Relaxed surfaces of Tl3KZn2B4O10 (P-1)

Miller indices refer to the conventional cell with roughly a = 12.9 Å, b = 7.8 Å, c = 7.4 Å, alpha = 114.5°, beta = 114.5°, gamma = 71.0°. A slab's termination, or an adsorbate's site, needn't be the most stable one. Unless it was free, the lattice is the bulk crystal's, which may come from another functional.

A (010) slab (16 B, 4 K, 40 O, 12 Tl and 8 Zn atoms), relaxed in r2SCAN:
80
Lattice="7.3989 0 0 -2.1424 11.8095 0 0 0 27.3492" pbc="T T F"
Tl 2.964 2.07 7.791
Tl 6.721 2.187 7.8
Tl 5.485 7.821 7.869
K 1.853 8.116 8.07
O 1.266 10.647 8.185
O 6.001 4.608 8.427
B 2.438 11.167 8.619
O 3.561 10.297 8.682
O 0.935 4.426 8.762
B -0.237 5.216 8.78
O 4.75 0.677 8.969
O -0.136 6.544 9.109
O 1.146 0.946 9.305
O 3.735 6.802 9.428
Zn -0.178 10.957 9.394
O -1.671 9.699 9.484
O 3.053 3.773 9.614
Zn 4.547 4.999 9.609
B 4.518 10.315 9.699
B 1.856 4.406 9.817
B 0.842 1.489 10.525
B 3.423 7.381 10.628
O -0.361 2.115 10.736
Zn 5.539 0.868 10.78
Zn 0.711 6.751 10.914
O 2.214 7.986 10.852
O 4.224 10.883 10.911
O 1.524 4.962 11.025
O 0.693 11.153 11.174
O 5.338 5.235 11.422
B 2.943 0.653 11.557
O 1.78 1.466 11.561
O 4.386 7.424 11.649
B 5.501 6.558 11.713
O 4.103 1.206 11.997
O -0.724 7.093 12.159
Tl -1.323 9.752 12.407
K 3.346 3.66 12.469
Tl -0.232 3.828 12.535
Tl 2.43 9.831 12.529
Tl 6.876 0.686 14.82
Tl 2.139 6.689 14.814
Tl 3.231 0.765 14.943
K 5.961 6.857 14.88
O 2.631 3.424 15.19
O 5.203 9.312 15.353
B 3.805 3.959 15.636
O 4.921 3.093 15.7
O 0.127 9.051 15.788
B -1.036 9.864 15.792
O 3.969 5.282 15.927
O -0.928 11.174 16.175
O 0.383 5.555 16.325
Zn 1.196 3.766 16.435
O 2.94 11.444 16.438
O -0.307 2.531 16.497
O 2.269 8.402 16.613
Zn 3.767 9.649 16.569
B 5.883 3.136 16.721
B 1.065 9.028 16.825
B 0.052 6.111 17.532
B 4.788 0.202 17.65
Zn 4.759 5.518 17.74
O -1.146 6.745 17.735
O 3.578 0.818 17.865
O 5.571 3.715 17.922
O 0.762 9.571 18.044
Zn -0.057 11.369 17.955
O 2.043 3.973 18.24
O 4.556 9.84 18.38
B 2.144 5.301 18.569
O 0.972 6.091 18.587
O 5.745 0.22 18.667
B 4.725 11.16 18.73
O 3.306 5.91 18.923
O -1.501 11.68 19.164
K 0.054 2.401 19.279
Tl 3.821 2.696 19.48
Tl 2.585 8.33 19.549
Tl -1.057 8.447 19.558

A (100) slab (8 B, 2 K, 20 O, 6 Tl and 4 Zn atoms), relaxed in r2SCAN with the first 19 atoms held:
40
Lattice="7.3989 0 0 -3.3493 7.1158 0 0 0 25.7402" pbc="T T F"
O 6.312 0.957 10.744
B 1.141 5.816 10.897
Zn -1.451 6.606 10.951
Tl 4.529 2.721 11.514
O -0.02 5.471 11.516
B 3.247 6.982 11.52
Tl 0.78 2.618 11.669
O 2.287 5.985 11.715
O -2.947 6.869 12.169
O 4.366 1.365 13.602
K 0.698 5.582 14.03
O -0.872 2.242 14.078
Tl 4.276 5.51 14.227
B 5.565 1.23 14.252
O 1.417 2.799 14.32
Zn 2.864 1.604 14.803
B 0.251 2.414 14.917
O 5.87 0.13 15.004
O -1.315 6.974 15.293
O 6.963 0.218 7.88
Tl 3.227 4.785 8.026
O 1.674 1.222 8.416
B 0.776 0.169 8.489
O 3.998 1.788 8.582
Tl -0.497 4.327 8.708
Zn 5.445 0.629 8.973
B 2.848 1.39 9.17
O -2.203 6.12 9.176
O 1.279 5.92 9.535
O 2.767 1.201 10.541
O 0.102 2.294 16.272
O 3.568 2.104 16.592
B -1.471 6.833 16.653
Zn 6.658 0.468 16.816
Tl 1.882 3.69 17.212
O -2.637 6.377 17.192
B 3.943 0.965 17.326
O -0.361 7.069 17.479
K 5.505 3.668 17.604
O 5.158 0.897 17.901

A (21-1) slab (16 B, 4 K, 40 O, 12 Tl and 8 Zn atoms), relaxed in r2SCAN:
80
Lattice="8.1874 0 0 -1.604 13.6807 0 0 0 25.0162" pbc="T T F"
Tl 4.802 5.571 7.962
O 2.207 11.636 8.037
O 7.121 4.744 8.169
O 1.524 8.184 8.212
Tl 3.557 9.722 8.188
K -0.261 12.62 8.247
O 6.317 1.411 8.345
Tl 0.247 2.813 8.329
B -0.453 5.889 8.516
B 2.765 12.75 8.49
O 6.957 7.031 8.702
Zn -0.27 8.652 8.662
O 3.594 0.209 8.752
Zn 4.503 1.838 8.8
O 0.926 5.924 8.773
O 4.15 12.8 8.821
B 6.542 0.256 9.044
B 1.746 7.064 8.967
O -0.626 10.352 9.405
O 4.219 3.549 9.564
O 2.695 6.999 9.946
O 7.531 0.163 9.989
B 0.229 10.177 10.461
B 5.09 3.348 10.613
O -0.258 3.328 10.932
O 3.058 10.219 10.922
K 2.069 4.654 10.978
O 0.425 8.915 10.967
O 0.894 11.286 10.999
O 5.795 4.443 11.102
Tl 5.381 11.427 11.092
O 5.229 2.096 11.151
Tl 6.31 7.477 11.216
Zn 2.346 8.41 11.205
Tl 2.925 0.569 11.275
Zn 7.166 1.558 11.291
B 7.189 4.405 11.311
B 2.269 11.26 11.298
O -0.446 5.533 11.87
O 2.778 12.37 11.937
O 7.633 1.182 13.146
O 2.805 8.025 13.079
B -0.002 2.31 13.706
Zn 0.02 5.157 13.725
Tl 4.262 6.146 13.742
B 3.314 9.135 13.718
Zn 3.237 11.985 13.811
Tl -0.727 12.918 13.8
O 1.392 2.271 13.914
O 1.958 4.619 13.865
Tl 0.202 8.968 13.924
K 5.118 2.061 14.038
O 4.689 9.11 14.017
O 5.158 11.48 14.049
O 7.445 3.386 14.084
O 2.525 10.176 14.094
B 2.097 3.366 14.403
B 5.354 10.219 14.555
O -0.344 6.552 15.028
O 2.888 13.396 15.07
O 2.968 3.165 15.452
O 6.209 10.043 15.611
B 0.645 6.459 15.972
B 3.837 13.331 16.049
O 6.26 0.791 16.244
Zn 2.684 4.876 16.216
O 1.433 7.595 16.196
O 3.593 6.506 16.264
O -1.374 13.364 16.314
Zn 5.853 11.743 16.354
B 7.64 0.826 16.5
B 2.818 7.645 16.526
Tl 6.94 3.901 16.687
O 0.87 5.304 16.671
O 0.066 1.97 16.847
K 5.843 7.775 16.769
Tl 2.025 10.673 16.828
O 4.058 12.211 16.804
O 3.376 8.759 16.979
Tl 2.385 1.143 17.054

A (41-1) slab (32 B, 8 K, 80 O, 24 Tl and 16 Zn atoms), relaxed in r2SCAN:
160
Lattice="8.1874 0 0 -2.4722 23.2073 0 0 0 28.5037" pbc="T T F"
Tl 3.691 13.824 7.721
Tl 5.227 1.844 7.926
O 3.017 0.796 8.199
O 1.549 12.738 8.151
Zn 1.195 1.421 8.432
O 0.897 3.263 8.355
Zn -0.26 13.291 8.551
O -0.591 15.14 8.632
K 5.626 16.937 9.022
Tl 6.819 5.268 9.057
O -1.059 11.732 9.212
O -2.161 23.131 9.152
B 1.772 3.589 9.346
O 2.461 4.798 9.319
B 1.926 12.053 9.279
Tl 3.927 21.274 9.325
B 3.276 0.188 9.399
B 3.84 4.925 9.429
O 4.419 6.155 9.448
O 1.13 16.591 9.428
O 4.633 3.778 9.504
B -0.198 10.669 9.508
B 0.412 15.407 9.533
O 3.279 15.52 9.45
B 2.531 16.697 9.451
O 3.127 17.908 9.457
B -1.345 22.072 9.532
K 4.992 10.122 9.618
O -0.653 9.434 9.674
O 1.185 10.966 9.734
O -1.862 20.845 9.712
O 0.02 22.315 9.825
O 3.053 12.434 9.974
O 4.299 0.634 10.205
O 1.979 2.692 10.388
O 0.674 14.494 10.538
Zn 3.892 2.457 10.813
Tl 0.712 7.846 10.762
Zn 2.624 14.198 10.788
Tl -0.441 19.377 10.973
Tl 7.802 1.523 11.209
Zn 4.819 6.787 11.213
Zn 3.609 18.436 11.226
Tl 6.497 13.25 11.323
O 6.773 6.389 11.497
O 5.552 18.029 11.52
O 4.531 8.613 11.717
O 3.328 20.303 11.693
Tl 2.372 10.661 12.319
K 1.256 22.197 12.281
O 6.092 10.272 12.402
O 4.924 21.903 12.399
O 4.119 5.408 12.464
O 3.235 14.706 12.545
O 2.89 17.08 12.475
O 1.062 0.153 12.609
O 4.472 3.043 12.568
B 4.947 4.331 12.636
B 5.434 9.041 12.638
B 3.702 15.992 12.639
B 4.226 20.706 12.642
Tl 1.745 4.278 12.743
B 6.983 5.753 12.689
B -0.738 10.482 12.663
O -0.274 11.779 12.656
B 5.749 17.387 12.705
B -1.895 22.074 12.669
O 6.296 4.533 12.948
O 0.117 9.438 12.878
K 0.533 15.949 12.916
O -1.089 21.006 12.924
O 5.055 16.178 12.969
O -0.334 6.179 13.644
O -1.541 17.794 13.651
O 5.68 8.364 13.802
O 4.399 20.04 13.823
Zn -0.563 8.026 14.063
Zn -1.854 19.644 14.117
Tl 5.689 1.602 14.222
Tl 4.445 13.234 14.224
Tl 3.478 7.161 14.28
Tl 2.234 18.793 14.281
Zn 1.589 0.751 14.387
Zn 0.298 12.369 14.441
O 3.524 0.355 14.681
O 2.242 12.031 14.702
O 1.276 2.601 14.852
O 0.07 14.216 14.86
O 2.867 4.217 15.535
K 7.389 4.446 15.588
O -0.382 10.957 15.626
O 1.627 15.862 15.556
O -1.648 22.596 15.58
B 2.174 3.008 15.798
O 0.009 8.616 15.847
B 0.473 9.913 15.841
B 0.94 14.642 15.815
Tl 6.177 16.117 15.76
B -0.842 21.529 15.834
B 4.22 4.403 15.864
B 2.489 11.353 15.866
B 2.976 16.064 15.868
O 3.451 17.352 15.936
O -1.327 20.242 15.895
B 1.224 22.896 15.862
O 5.032 3.315 16.029
O 4.688 5.689 15.959
O 3.803 14.987 16.039
O 1.831 10.123 16.102
O 0.527 21.7 16.104
Tl 5.551 9.734 16.185
K 4.195 21.405 16.223
O 4.595 0.092 16.811
O 3.392 11.781 16.787
O 2.37 2.366 16.984
O 1.15 14.006 17.007
Tl 1.426 7.145 17.181
Zn 4.314 1.959 17.278
Zn 3.103 13.608 17.291
Tl 0.121 18.872 17.294
Tl 0.176 1.018 17.531
Zn 5.298 6.197 17.716
Tl -0.977 12.549 17.742
Zn 4.031 17.938 17.691
O 7.249 5.9 17.966
O 5.943 17.703 18.115
O 3.624 19.761 18.299
O 4.87 7.961 18.53
O 5.431 21.288 18.679
O 6.738 9.429 18.77
O 0.388 10.961 18.829
O -0.875 22.757 18.792
K 2.931 10.273 18.886
O 4.796 2.487 19.047
B 7.511 4.988 18.971
B -0.067 9.726 18.995
O 3.29 16.617 19
B -1.392 21.53 18.972
B 5.392 3.698 19.053
O 6.793 3.804 19.076
O 4.644 4.875 19.053
O 3.504 14.239 19.056
B 4.082 15.47 19.074
B 4.647 20.207 19.104
B 5.997 8.342 19.224
O 5.462 15.597 19.184
B 6.151 16.806 19.158
Tl 1.524 22.329 19.178
O 0.794 8.663 19.291
Tl 1.103 15.127 19.447
O -0.576 20.471 19.352
K 2.297 3.458 19.482
O 0.327 5.255 19.872
Zn -0.004 7.104 19.953
O -1.161 17.132 20.149
Zn -1.46 18.974 20.072
O 4.905 19.599 20.304
O 6.374 7.657 20.353
Tl 2.696 18.551 20.578
Tl 4.232 6.571 20.783

A (201) slab (24 B, 6 K, 60 O, 18 Tl and 12 Zn atoms), relaxed in r2SCAN with the first 52 atoms held:
120
Lattice="7.8646 0 0 2.6165 20.7795 0 0 0 26.9718" pbc="T T F"
O 2.156 7.047 11.408
Zn 3.947 9.694 11.393
O 7.45 17.494 11.436
Zn 9.211 20.081 11.392
O 2.527 3.821 11.544
O 7.724 14.216 11.521
O 7.471 1.012 11.709
O 4.803 11.408 11.686
Zn 3.383 5.534 11.837
O 5.174 8.181 11.822
Zn 8.6 15.927 11.838
O 2.497 18.514 11.795
O 2.25 9.3 12.241
K 7.29 9.906 12.182
Tl 4.653 20.216 12.167
O 7.575 19.724 12.315
B 2.102 7.955 12.427
B 7.393 18.385 12.47
B 7.109 13.715 12.642
B 1.894 3.333 12.657
Tl 6.315 2.774 13.003
Tl 3.646 13.176 13.013
O 2.4 2.156 13.24
O 0.769 3.912 13.173
O 7.602 12.533 13.203
O 6.002 14.321 13.17
O 1.779 7.52 13.732
O 3.41 5.765 13.799
O 8.658 16.135 13.802
O 7.058 17.923 13.769
Tl 5.729 6.903 13.969
Tl 3.149 17.281 13.959
B 2.285 6.344 14.315
B 7.551 16.741 14.33
B 2.077 1.722 14.545
B 7.267 12.071 14.501
O 1.929 0.377 14.731
O 7.085 10.732 14.657
Tl 2.143 10.24 14.805
K 7.37 20.55 14.789
O 6.87 1.496 15.15
Zn 0.796 4.142 15.135
Zn 6.06 14.53 15.134
O 4.299 11.942 15.177
O 4.573 8.665 15.263
O 9.857 19.049 15.286
O 1.652 5.856 15.428
O 7.211 12.962 15.536
O 6.936 16.24 15.451
O 2.023 2.629 15.564
Zn 5.449 10.375 15.579
Zn 2.848 20.763 15.579
O 3.072 19.829 7.817
O 0.515 2.638 7.85
O 5.85 9.44 7.906
O 6.053 13.041 7.911
Zn 0.564 0.838 8.074
Zn 5.991 11.232 8.149
K 3.158 15.919 8.146
Tl 5.349 5.376 8.217
O 7.464 4.675 8.725
B 7.81 3.387 8.843
B 5.141 8.919 8.928
B 5.53 13.818 8.923
O 5.436 15.145 8.878
B 10.247 19.356 8.885
Tl 1.852 8.271 9.173
O 3.976 9.463 9.426
O 2.797 18.138 9.435
Tl 6.923 18.815 9.367
O 9.151 19.991 9.426
O 5.6 7.71 9.507
Tl 3.149 2.537 9.563
Tl 8.47 12.927 9.639
O 1.311 0.979 10.047
O 7.577 2.781 10.137
O 6.612 11.354 10.12
O 5.034 13.161 10.11
B 0.22 1.577 10.624
B 5.493 11.957 10.642
B 2.496 17.65 10.725
B 5.23 7.278 10.798
O 2.282 16.31 10.796
O 5.043 5.933 10.941
K 7.829 5.413 11.149
Tl 5.168 15.926 11.192
K 4.214 4.264 15.823
Tl 9.493 14.53 15.78
O 7.001 3.743 16.031
B 6.813 2.398 16.174
B 4.299 12.806 16.247
O 4.514 14.147 16.176
B 3.959 8.1 16.348
B 9.167 18.5 16.33
O 4.467 6.895 16.835
O 2.868 8.697 16.925
O 9.627 17.295 16.861
O 8.049 19.102 16.852
Tl 6.19 17.529 17.333
Tl 1.03 7.14 17.409
O 0.203 0.214 17.546
O 6.444 1.966 17.465
O 5.509 10.465 17.546
O 3.999 12.318 17.537
Tl 7.737 11.641 17.605
Tl 2.327 1.406 17.798
B 6.903 0.758 18.044
B 9.13 16.638 18.048
B 4.234 6.29 18.129
B 4.413 11.1 18.087
O 9.225 15.311 18.094
O 4.58 5.001 18.247
Tl 6.694 4.301 18.755
K 3.638 14.537 18.826
Zn 8.669 19.224 18.823
Zn 3.615 8.839 18.898
O 6.194 0.236 19.065
O 3.664 7.039 19.121
O 8.607 17.415 19.061
O 3.723 10.627 19.154

A (01-1) slab (16 B, 4 K, 40 O, 12 Tl and 8 Zn atoms), relaxed in r2SCAN with the first 28 atoms held:
80
Lattice="8.1874 0 0 -0.7358 12.9055 0 0 0 27.4255" pbc="T T F"
O 7.544 5.133 11.759
O 7.158 11.595 11.76
B 2.222 4.873 12.097
B 1.833 11.253 12.114
O -0.015 1.769 12.201
O -0.422 8.197 12.217
O 3.134 3.977 12.578
O 2.041 6.117 12.632
O 2.707 10.331 12.598
O 1.669 12.494 12.664
Zn 0.495 0.049 12.957
Zn 0.113 6.495 12.974
Tl 6.903 3.394 13.566
Tl 6.507 9.846 13.604
Tl 4.605 0.255 13.822
Tl 4.208 6.706 13.859
Zn 2.811 3.605 14.451
Zn 2.428 10.052 14.469
O 0.883 3.984 14.793
O -0.21 6.124 14.848
O 0.519 10.512 14.762
O -0.519 12.675 14.828
O 3.346 1.904 15.209
O 2.939 8.331 15.225
B 0.702 5.227 15.328
B 0.355 11.753 15.312
O 3.567 4.968 15.666
O 3.218 11.411 15.666
Tl 4.414 1.643 6.9
Tl 3.468 7.539 7.43
O 6.2 0.815 8.402
O 4.843 2.665 8.912
O 5.36 6.88 8.925
Zn 6.955 12.76 8.962
Zn 7.129 6.239 9.101
B 5.858 1.851 9.27
O 4.078 8.828 9.288
O 7.886 4.607 9.437
O 7.474 11.069 9.442
B 5.139 8.062 9.628
O -0.139 7.677 9.905
O 0.466 1.182 9.952
O 6.468 1.999 10.529
Tl 4.726 11.048 10.568
K 5.098 4.468 10.723
B 0.172 4.748 10.709
O 5.918 8.427 10.726
B -0.218 11.202 10.715
B 7.788 1.649 10.89
Tl 2.711 1.774 10.915
O 1.523 4.478 10.947
B 7.285 8.09 10.94
K 2.093 8.353 11.021
O 1.121 10.903 10.951
K 0.831 1.748 16.405
B 3.826 2.011 16.485
O 1.401 5.622 16.478
Tl 0.212 8.327 16.51
B 3.323 8.451 16.536
O 1.067 12.103 16.475
O 5.193 1.673 16.7
B 2.752 5.353 16.716
K 6.013 5.633 16.702
B 2.406 11.804 16.71
O 4.643 8.102 16.897
Tl 5.649 11.958 16.858
O 3.063 2.424 17.52
O 2.458 8.919 17.473
B 5.972 2.039 17.797
O 3.226 5.494 17.989
O 2.901 11.938 17.984
O 7.033 1.272 18.138
B 5.253 8.249 18.156
Zn 3.982 3.861 18.325
O 5.751 3.22 18.5
O 6.268 7.436 18.513
Zn 3.421 10.246 18.464
O 4.911 9.285 19.024
Tl 7.643 2.562 19.995
Tl 6.698 8.458 20.525

A (02-1) slab (32 B, 8 K, 80 O, 24 Tl and 16 Zn atoms), relaxed in r2SCAN with the first 64 atoms held:
160
Lattice="12.9265 0 0 3.4748 13.0242 0 0 0 29.8868" pbc="T T F"
Tl 0.919 1.377 12.441
O 2.337 7.31 12.439
Tl 7.383 1.386 12.487
O 8.757 7.336 12.46
O 11.398 11.894 12.531
O 4.859 11.888 12.564
B 2.716 8.607 12.83
B 9.158 8.618 12.847
O 7.058 12.732 13.043
O 13.617 12.683 12.996
B 6.111 11.749 13.091
B 12.646 11.733 13.065
O 1.715 5.158 13.212
B 2.662 6.141 13.164
B 9.054 6.157 13.19
O 8.083 5.207 13.259
B 6.057 9.284 13.425
B 12.542 9.272 13.408
O 3.914 6.002 13.692
O 10.302 5.996 13.724
Tl 4.379 3.489 13.815
Tl 10.842 3.48 13.768
O 6.437 10.581 13.816
O 12.943 10.554 13.796
O 3.085 8.841 14.125
O 9.558 8.857 14.133
Tl 9.211 11.498 14.188
K 15.602 11.461 14.186
O 12.617 8.255 14.327
O 6.131 8.284 14.359
Zn 10.87 7.55 14.821
Zn 4.402 7.556 14.843
Zn 1.363 4.634 15.043
Zn 7.821 4.639 15.065
O 12.56 3.905 15.528
O 6.074 3.934 15.56
K 3.089 0.728 15.701
Tl 9.48 0.691 15.698
O 2.68 3.348 15.762
O 9.133 3.332 15.754
O 5.748 1.635 16.091
O 12.254 1.609 16.071
Tl 7.849 8.71 16.118
Tl 14.312 8.7 16.072
O 1.851 6.187 16.195
O 8.389 6.193 16.163
B 6.149 2.917 16.479
B 12.634 2.906 16.462
O 10.608 6.982 16.628
B 3.102 6.048 16.723
B 9.637 6.032 16.697
O 4.049 7.031 16.675
B 12.58 0.44 16.795
B 6.045 0.456 16.821
O 15.108 12.482 16.844
O 8.549 12.53 16.89
B 9.534 3.571 17.04
B 3.048 3.582 17.057
O 0.905 0.301 17.323
O 7.293 0.295 17.355
O 3.428 4.879 17.448
O 9.934 4.853 17.427
Tl 4.845 10.812 17.446
Tl 11.308 10.803 17.4
Tl 12.113 6.738 7.662
Zn 10.266 2.847 8.032
O 2.035 2.211 8.23
O 11.241 4.424 8.199
Tl 5.229 6.904 8.23
Tl 15.604 12.115 8.188
O 8.542 2.256 8.28
Zn 3.735 2.908 8.252
O 11.535 1.503 8.542
K 9.196 12.192 8.495
O 5.121 1.674 8.584
O 11.766 12.97 8.816
O 4.425 4.559 8.873
O 5.166 12.978 8.891
B 12.267 4.343 9.132
B 8.627 1.241 9.198
B 2.109 1.254 9.195
O 13.08 5.409 9.295
B 5.579 11.804 9.544
B 12.126 11.795 9.509
B 5.613 4.425 9.576
O 4.662 10.8 9.615
O 11.19 10.814 9.602
B 12.032 1.889 9.746
O 6.418 5.502 9.726
B 5.57 1.915 9.834
O 12.428 3.224 9.972
O 6.863 11.707 10.027
O 13.401 11.682 10.016
Tl 13.858 9.229 10.133
O 5.969 3.228 10.211
Tl 7.35 9.248 10.206
Tl 8.622 4.222 10.448
O 2.571 1.537 10.468
O 9.01 1.492 10.501
K 2.056 4.224 10.592
O 5.655 0.932 10.784
O 12.133 0.995 10.777
Zn 3.875 0.232 11.189
Zn 10.386 0.216 11.165
Zn 4.338 10.343 11.439
Zn 10.839 10.345 11.421
O 2.617 9.61 11.907
O 9.088 9.636 11.925
Tl 12.465 6.4 12.034
O 12.151 9.032 12.118
O 5.685 9.054 12.129
K 6.095 6.457 12.203
K 12.596 5.732 17.684
O 13.006 3.135 17.757
O 6.54 3.157 17.769
Tl 6.226 5.789 17.853
O 3.148 2.579 17.98
O 9.603 2.553 17.962
Zn 1.427 1.846 18.448
Zn 7.852 1.844 18.466
Zn 8.305 11.973 18.722
Zn 14.816 11.957 18.698
O 6.558 11.194 19.109
O 13.036 11.257 19.102
K 3.708 7.966 19.295
Tl 10.069 7.967 19.439
O 3.193 10.652 19.418
O 9.681 10.697 19.386
Tl 11.341 2.941 19.68
O 12.722 8.961 19.675
Tl 4.833 2.96 19.754
O 5.29 0.507 19.87
O 11.828 0.482 19.86
O 6.263 8.965 19.915
B 6.659 10.3 20.14
B 13.121 10.274 20.053
O 12.273 6.687 20.161
B 0.186 0.386 20.343
O 1.102 1.389 20.272
O 7.502 1.375 20.285
B 13.078 7.764 20.311
B 6.565 0.394 20.378
O 5.611 6.78 20.592
B 3.656 10.935 20.692
B 10.064 10.948 20.689
B 6.424 7.846 20.755
O 14.266 7.631 21.013
O 4.073 12.235 20.996
O 10.4 12.244 21.071
O 13.57 10.515 21.302
O 7.156 10.686 21.345
K 12.97 13.021 21.392
Zn 14.957 9.281 21.634
O 10.149 9.933 21.607
Tl 3.087 0.074 21.699
Tl 13.463 5.286 21.657
O 7.45 7.765 21.687
O 3.729 9.978 21.657
Zn 8.425 9.343 21.854
Tl 6.578 5.451 22.225
